Relaxed crystal structures

Ca2CuO2Br2 (I4/mmm), relaxed in PBE:
{"group": "I4/mmm", "cell": {"a": 3.876, "c": 19.542}, "sites": [["Ca", "4e", 0, 0, 0.4197], ["Cu", "2a", 0, 0, 0], ["O", "4c", 0, 0.5, 0], ["Br", "4e", 0, 0, 0.1553]]}

Ca3Cu2O4Br2 (I4/mmm), relaxed in PBE:
{"group": "I4/mmm", "cell": {"a": 3.876, "c": 25.908}, "sites": [["Ca", "2b", 0, 0, 0.5], ["Ca", "4e", 0, 0, 0.3778], ["Cu", "4e", 0, 0, 0.0605], ["O", "8g", 0, 0.5, 0.0625], ["Br", "4e", 0, 0, 0.1783]]}

Hf2CuBr (P4/nmm), relaxed in PBE:
{"group": "P4/nmm", "origin": 2, "cell": {"a": 3.254, "c": 16.274}, "sites": [["Hf", "2c", 0.25, 0.25, 0.0618], ["Cu", "2c", 0.25, 0.25, 0.8396], ["Hf", "2c", 0.25, 0.25, 0.2651], ["Br", "2c", 0.25, 0.25, 0.6246]]}

Y4Ir2CuBr2 (I4/mmm), relaxed in PBE:
{"group": "I4/mmm", "cell": {"a": 3.47, "c": 36.361}, "sites": [["Cu", "2a", 0, 0, 0], ["Y", "4e", 0, 0, 0.4508], ["Ir", "4e", 0, 0, 0.0952], ["Y", "4e", 0, 0, 0.3575], ["Br", "4e", 0, 0, 0.1942]]}

La2Os2CuBr (P-3m1), relaxed in PBE:
{"group": "P-3m1", "cell": {"a": 4.291, "c": 20.361}, "sites": [["Cu", "2d", "1/3", "2/3", 0.0003], ["La", "2c", 0, 0, 0.1019], ["Os", "2d", "1/3", "2/3", 0.1992], ["Os", "2d", "1/3", "2/3", 0.7919], ["La", "2c", 0, 0, 0.3074], ["Br", "2d", "1/3", "2/3", 0.4015]]}

LaOsBr (P-3m1), relaxed in PBE:
{"group": "P-3m1", "cell": {"a": 4.281, "c": 12.087}, "sites": [["Os", "2d", "1/3", "2/3", -0.0086], ["La", "2c", 0, 0, 0.175], ["Br", "2d", "1/3", "2/3", 0.3339]]}

La3Os2Cu2Br2 (P3m1), relaxed in PBE:
{"group": "P3m1", "cell": {"a": 4.286, "c": 16.051}, "sites": [["Br", "1c", "2/3", "1/3", 0.1252], ["La", "1a", 0, 0, 0.2435], ["Cu", "1b", "1/3", "2/3", 0.3608], ["Cu", "1c", "2/3", "1/3", 0.365], ["La", "1a", 0, 0, 0.4978], ["Os", "1b", "1/3", "2/3", 0.6233], ["Os", "1c", "2/3", "1/3", 0.632], ["La", "1a", 0, 0, 0.759], ["Br", "1b", "1/3", "2/3", 0.8788]]}

La2Os2Br (R-3m), relaxed in PBE:
{"group": "R-3m", "cell": {"a": 4.31, "c": 25.785}, "sites": [["Br", "3a", 0, 0, 0], ["La", "6c", 0, 0, 0.4234], ["Os", "6c", 0, 0, 0.1668]]}

La6Os6Cu2Br3 (P3m1), relaxed in PBE:
{"group": "P3m1", "cell": {"a": 4.308, "c": 28.939}, "sites": [["Br", "1c", "2/3", "1/3", 0.0693], ["La", "1a", 0, 0, 0.1354], ["Os", "1b", "1/3", "2/3", 0.2051], ["Os", "1c", "2/3", "1/3", 0.2109], ["La", "1a", 0, 0, 0.2788], ["Cu", "1b", "1/3", "2/3", 0.3507], ["Cu", "1c", "2/3", "1/3", 0.3504], ["La", "1a", 0, 0, 0.4213], ["Os", "1b", "1/3", "2/3", 0.4919], ["Os", "1c", "2/3", "1/3", 0.4952], ["La", "1a", 0, 0, 0.5605], ["Br", "1b", "1/3", "2/3", 0.6427], ["La", "1c", "2/3", "1/3", 0.7262], ["Os", "1b", "1/3", "2/3", 0.7913], ["Os", "1a", 0, 0, 0.7941], ["La", "1c", "2/3", "1/3", 0.8656], ["Br", "1b", "1/3", "2/3", 0.9316]]}

La5Os4Cu4Br2 (P-3m1), relaxed in PBE:
{"group": "P-3m1", "cell": {"a": 4.292, "c": 24.313}, "sites": [["La", "1a", 0, 0, 0], ["Cu", "2d", "1/3", "2/3", 0.0787], ["Cu", "2d", "1/3", "2/3", 0.9212], ["La", "2c", 0, 0, 0.1662], ["Os", "2d", "1/3", "2/3", 0.25], ["Os", "2d", "1/3", "2/3", 0.7447], ["La", "2c", 0, 0, 0.3394], ["Br", "2d", "1/3", "2/3", 0.4181]]}

Y5Cu4Si4Br2 (P-3m1), relaxed in PBE:
{"group": "P-3m1", "cell": {"a": 4.103, "c": 22.853}, "sites": [["Y", "1a", 0, 0, 0], ["Si", "2d", "1/3", "2/3", 0.0847], ["Cu", "2d", "1/3", "2/3", 0.9176], ["Y", "2c", 0, 0, 0.1666], ["Cu", "2d", "1/3", "2/3", 0.2489], ["Si", "2d", "1/3", "2/3", 0.7455], ["Y", "2c", 0, 0, 0.3326], ["Br", "2d", "1/3", "2/3", 0.411]]}

Y6Cu3Si7Br2 (P3m1), relaxed in PBE:
{"group": "P3m1", "cell": {"a": 4.081, "c": 27.045}, "sites": [["Br", "1c", "2/3", "1/3", 0.0738], ["Y", "1a", 0, 0, 0.141], ["Si", "1b", "1/3", "2/3", 0.2105], ["Si", "1c", "2/3", "1/3", 0.2132], ["Y", "1a", 0, 0, 0.2837], ["Cu", "1b", "1/3", "2/3", 0.3539], ["Si", "1c", "2/3", "1/3", 0.3571], ["Y", "1a", 0, 0, 0.4273], ["Si", "1b", "1/3", "2/3", 0.4987], ["Cu", "1c", "2/3", "1/3", 0.4984], ["Y", "1a", 0, 0, 0.5699], ["Cu", "1b", "1/3", "2/3", 0.6431], ["Si", "1c", "2/3", "1/3", 0.6401], ["Y", "1a", 0, 0, 0.713], ["Si", "1b", "1/3", "2/3", 0.7816], ["Si", "1c", "2/3", "1/3", 0.7881], ["Y", "1a", 0, 0, 0.8556], ["Br", "1b", "1/3", "2/3", 0.9226]]}
